Relaxed point defects in BiAsO4 (I41/a)

Each is one defect in a periodic cell, named by the atoms that it adds and removes. Nearby atoms may have rearranged, and its site needn't be the most stable one. Unless it was free, the lattice is the bulk crystal's, which may come from another functional.

One interstitial Cl atom (As10Bi10ClO40, charge -1), loosely relaxed in r2SCAN:
61
Lattice="7.6431 2.5477 -5.8507 -2.5477 7.6431 -5.8507 7.6431 2.5477 5.8507" pbc="T T T"
O 5.868 10.23 -9.307
O 8.46 10.29 -8.374
O 7.043 7.65 -8.26
As 7.764 6.366 -7.394
Bi 5.16 8.905 -7.35
O 6.473 5.708 -6.474
O 9.075 6.978 -6.537
O 3.871 7.08 -6.482
O 3.83 4.494 -5.466
Cl 8.91 9.484 -5.482
O 3.798 9.668 -5.486
O 1.311 8.198 -5.408
O 8.955 4.574 -5.334
O 6.322 3.258 -5.245
O 6.182 8.269 -4.933
Bi 5.189 6.204 -4.551
Bi 10.215 6.402 -4.557
As 2.6 3.813 -4.49
As 2.591 8.925 -4.547
As 7.729 3.806 -4.43
Bi 0.095 6.393 -4.378
Bi 10.296 11.598 -4.424
As 7.383 8.859 -3.878
O 7.12 10.579 -3.786
O 3.327 7.641 -3.713
O 1.919 5.078 -3.583
O 8.411 7.476 -3.589
O 3.342 2.61 -3.543
O 7.017 5.063 -3.502
O 12.084 10.201 -3.531
O 4.443 4.833 -2.575
O 0.741 2.522 -2.472
O 9.533 5.139 -2.483
O 11.005 7.657 -2.47
O 9.483 10.076 -2.451
O 5.918 2.459 -2.395
O 6.969 8.778 -2.171
O 5.245 7.201 -2.055
Bi 3.079 6.488 -1.714
As 10.226 3.845 -1.608
Bi 12.8 6.279 -1.624
Bi 2.516 1.184 -1.542
As 5.165 3.724 -1.512
Bi 7.698 6.392 -1.548
As 10.268 8.874 -1.523
As 5.218 8.88 -1.434
O 8.949 3.135 -0.715
O 11.444 4.593 -0.662
O 3.901 3.018 -0.627
O 6.379 4.535 -0.647
O 9.077 8.128 -0.561
O 3.753 8.432 -0.558
O 6.094 9.793 -0.232
O 3.994 5.686 0.418
O 8.966 5.623 0.487
O 6.443 7.132 0.529
Bi 7.7 3.856 1.348
As 5.18 6.406 1.41
O 4.48 2.533 2.264
O 5.882 5.154 2.325
O 7.092 2.439 3.372

One interstitial Cl atom (As10Bi10ClO40, charge +1), loosely relaxed in r2SCAN:
61
Lattice="7.6431 2.5477 -5.8507 -2.5477 7.6431 -5.8507 7.6431 2.5477 5.8507" pbc="T T T"
O 5.811 10.222 -9.316
O 6.865 7.616 -8.263
O 8.39 10.218 -8.237
As 7.561 6.395 -7.294
Bi 5.065 8.925 -7.337
O 6.363 5.554 -6.42
O 3.812 7.11 -6.387
O 8.694 7.236 -6.255
O 6.342 7.981 -5.553
O 3.763 4.621 -5.414
O 8.998 9.571 -5.419
O 6.394 3.099 -5.282
O 3.786 9.662 -5.332
O 8.889 4.596 -5.228
O 1.305 8.213 -5.235
As 7.817 8.483 -4.848
As 2.489 3.967 -4.482
Bi 5.065 6.331 -4.43
Bi -0.018 6.362 -4.361
As 2.591 8.921 -4.368
Bi 10.279 11.467 -4.392
As 7.63 3.835 -4.349
Bi 10.323 6.364 -4.249
O 6.865 9.604 -3.795
O 8.408 7.46 -3.619
O 3.311 2.834 -3.502
O 1.83 5.217 -3.538
O 3.339 7.696 -3.467
O 12.026 10.214 -3.506
O 6.881 5.058 -3.445
O 5.782 2.579 -2.406
O 4.382 5.111 -2.405
O 9.499 5.083 -2.39
O 5.809 7.623 -2.359
O 10.938 7.675 -2.37
O 0.798 2.7 -2.299
O 9.493 10.184 -2.333
As 5.082 3.849 -1.517
As 10.192 3.814 -1.473
Bi 7.644 6.414 -1.506
Bi 2.633 6.466 -1.496
As 5.147 8.944 -1.512
As 10.205 8.932 -1.45
Bi 12.757 6.322 -1.421
Bi 2.556 1.374 -1.157
O 8.921 3.092 -0.593
O 6.344 4.567 -0.596
O 8.946 8.202 -0.554
O 3.844 8.276 -0.603
O 6.383 9.651 -0.569
O 3.861 3.179 -0.529
O 11.422 4.536 -0.53
O 3.848 5.697 0.528
O 8.874 5.731 0.53
O 6.354 7.111 0.525
Bi 7.43 3.912 1.347
As 5.095 6.414 1.428
Cl 10.064 3.528 2.027
O 4.46 2.519 2.427
O 5.787 5.143 2.35
O 7.03 2.587 3.437

One interstitial Cl atom (As10Bi10ClO40, charge +3), loosely relaxed in r2SCAN:
61
Lattice="7.6431 2.5477 -5.8507 -2.5477 7.6431 -5.8507 7.6431 2.5477 5.8507" pbc="T T T"
O 5.789 10.248 -9.315
O 6.738 7.738 -8.525
O 8.397 10.202 -8.184
As 7.084 6.165 -8.016
Bi 4.956 8.962 -7.442
O 8.434 7.024 -6.83
O 6.088 5.697 -6.726
O 3.638 7.179 -6.44
Cl 7.902 6.906 -5.37
O 6.415 3.194 -5.318
O 8.894 4.63 -5.286
O 1.285 8.3 -5.319
O 3.929 9.488 -5.281
O 3.78 4.531 -5.233
O 6.976 8.18 -5.064
O 9.148 9.634 -5.094
Bi 0.021 6.444 -4.453
As 7.664 3.875 -4.364
As 2.605 8.861 -4.429
Bi 10.202 11.609 -4.428
As 2.478 3.81 -4.347
Bi 4.95 6.267 -4.304
Bi 10.482 6.329 -4.156
As 8.153 9.168 -3.801
O 6.905 5.11 -3.465
O 3.21 7.565 -3.465
O 11.885 10.236 -3.513
O 3.238 2.602 -3.416
O 1.758 5.061 -3.445
O 6.917 10.232 -3.382
O 8.556 7.677 -3.096
O 0.648 2.485 -2.549
O 9.3 9.996 -2.477
O 9.527 5.043 -2.35
O 4.375 5.14 -2.394
O 5.832 7.658 -2.38
O 5.741 2.571 -2.331
O 11.064 7.641 -2.321
Bi 2.561 6.477 -1.472
As 10.16 8.818 -1.458
As 5.139 8.921 -1.473
Bi 2.421 1.438 -1.403
As 10.171 3.773 -1.416
As 5.053 3.871 -1.441
Bi 7.619 6.345 -1.393
Bi 12.758 6.224 -1.342
O 3.836 8.216 -0.571
O 6.349 9.705 -0.553
O 8.928 3.009 -0.536
O 3.757 3.224 -0.55
O 6.324 4.505 -0.52
O 11.406 4.479 -0.466
O 8.97 8.124 -0.473
O 6.312 7.231 0.463
O 3.953 5.592 0.59
O 8.925 5.596 0.555
Bi 7.733 3.686 1.378
As 5.084 6.54 1.398
O 4.543 2.53 2.36
O 5.968 5.381 2.394
O 6.934 2.499 3.46

One interstitial Cl atom (As10Bi10ClO40, atomic moments summing to 0.9 μB), loosely relaxed in r2SCAN:
61
Lattice="7.6431 2.5477 -5.8507 -2.5477 7.6431 -5.8507 7.6431 2.5477 5.8507" pbc="T T T"
O 5.822 10.213 -9.365
O 6.91 7.646 -8.253
O 8.362 10.21 -8.25
As 7.635 6.386 -7.35
Bi 5.115 8.976 -7.344
O 8.911 7.078 -6.456
O 6.387 5.658 -6.427
O 3.816 7.138 -6.386
O 3.767 4.678 -5.429
O 6.419 8.206 -5.367
O 6.362 3.125 -5.321
O 8.881 4.565 -5.303
O 1.283 8.237 -5.286
O 3.813 9.651 -5.342
O 9.065 9.373 -5.173
As 7.628 3.821 -4.401
As 2.57 3.988 -4.41
Bi 10.277 6.324 -4.426
Bi -0.013 6.365 -4.403
Bi 5.089 6.38 -4.427
As 7.76 8.604 -4.405
As 2.584 8.918 -4.41
Bi 10.233 11.504 -4.368
O 8.35 7.203 -3.641
O 1.841 5.243 -3.52
O 3.311 7.681 -3.503
O 12.015 10.248 -3.533
O 3.506 3.015 -3.379
O 6.859 5 -3.449
O 7.087 9.321 -2.988
O 9.536 5.124 -2.474
O 0.69 2.603 -2.426
O 5.863 2.586 -2.436
O 4.389 5.206 -2.379
O 10.897 7.731 -2.408
O 9.549 10.286 -2.329
O 5.73 7.506 -2.243
As 5.054 3.842 -1.599
As 10.179 3.846 -1.548
Bi 7.659 6.341 -1.514
Bi 2.576 6.399 -1.464
As 5.107 8.911 -1.472
As 10.208 8.973 -1.459
Bi 2.543 1.286 -1.363
Bi 12.724 6.378 -1.444
O 8.821 3.212 -0.737
O 3.868 3.093 -0.623
O 11.42 4.528 -0.586
O 6.286 4.556 -0.625
O 8.896 8.269 -0.622
O 3.813 8.258 -0.549
O 6.289 9.661 -0.489
O 3.876 5.67 0.481
O 8.958 5.779 0.563
O 6.388 7.064 0.563
Bi 7.339 3.973 1.367
As 5.063 6.431 1.417
Cl 9.92 3.533 1.746
O 4.462 2.538 2.365
O 5.713 5.177 2.391
O 6.994 2.529 3.428

One interstitial Cl atom (As10Bi10ClO40, charge +2, atomic moments summing to 0.9 μB), loosely relaxed in r2SCAN:
61
Lattice="7.6431 2.5477 -5.8507 -2.5477 7.6431 -5.8507 7.6431 2.5477 5.8507" pbc="T T T"
O 5.818 10.213 -9.331
O 6.875 7.628 -8.243
O 8.395 10.22 -8.242
As 7.566 6.4 -7.279
Bi 5.061 8.934 -7.344
O 6.358 5.577 -6.407
O 3.8 7.122 -6.382
O 8.695 7.244 -6.232
O 6.351 8.008 -5.528
O 3.768 4.608 -5.405
O 9.01 9.586 -5.411
O 6.414 3.097 -5.302
O 3.761 9.666 -5.349
O 8.906 4.595 -5.245
O 1.266 8.224 -5.238
As 7.857 8.464 -4.858
As 2.487 3.956 -4.485
As 7.641 3.832 -4.36
Bi 5.057 6.33 -4.429
As 2.575 8.921 -4.375
Bi 10.299 11.483 -4.414
Bi -0.012 6.348 -4.349
Bi 10.334 6.369 -4.227
O 6.879 9.604 -3.79
O 8.425 7.475 -3.595
O 3.296 2.808 -3.499
O 6.896 5.058 -3.459
O 1.82 5.2 -3.534
O 3.322 7.693 -3.481
O 12.015 10.217 -3.504
O 5.778 2.574 -2.413
O 4.372 5.101 -2.422
O 9.503 5.084 -2.39
O 5.815 7.625 -2.374
O 10.938 7.686 -2.368
O 0.816 2.696 -2.263
O 9.451 10.187 -2.305
As 5.069 3.843 -1.534
As 10.198 3.814 -1.474
Bi 7.65 6.406 -1.501
Bi 2.634 6.471 -1.497
As 5.153 8.944 -1.528
Bi 12.754 6.331 -1.412
As 10.196 8.931 -1.44
Bi 2.551 1.371 -1.153
O 8.93 3.091 -0.587
O 3.825 3.161 -0.555
O 6.317 4.563 -0.599
O 3.867 8.273 -0.6
O 6.423 9.654 -0.601
O 11.431 4.537 -0.533
O 8.957 8.18 -0.531
O 3.855 5.686 0.525
O 8.879 5.701 0.534
O 6.355 7.12 0.528
Bi 7.379 3.912 1.333
As 5.089 6.421 1.428
Cl 10.041 3.522 2.025
O 4.466 2.527 2.423
O 5.791 5.16 2.359
O 7.036 2.592 3.435
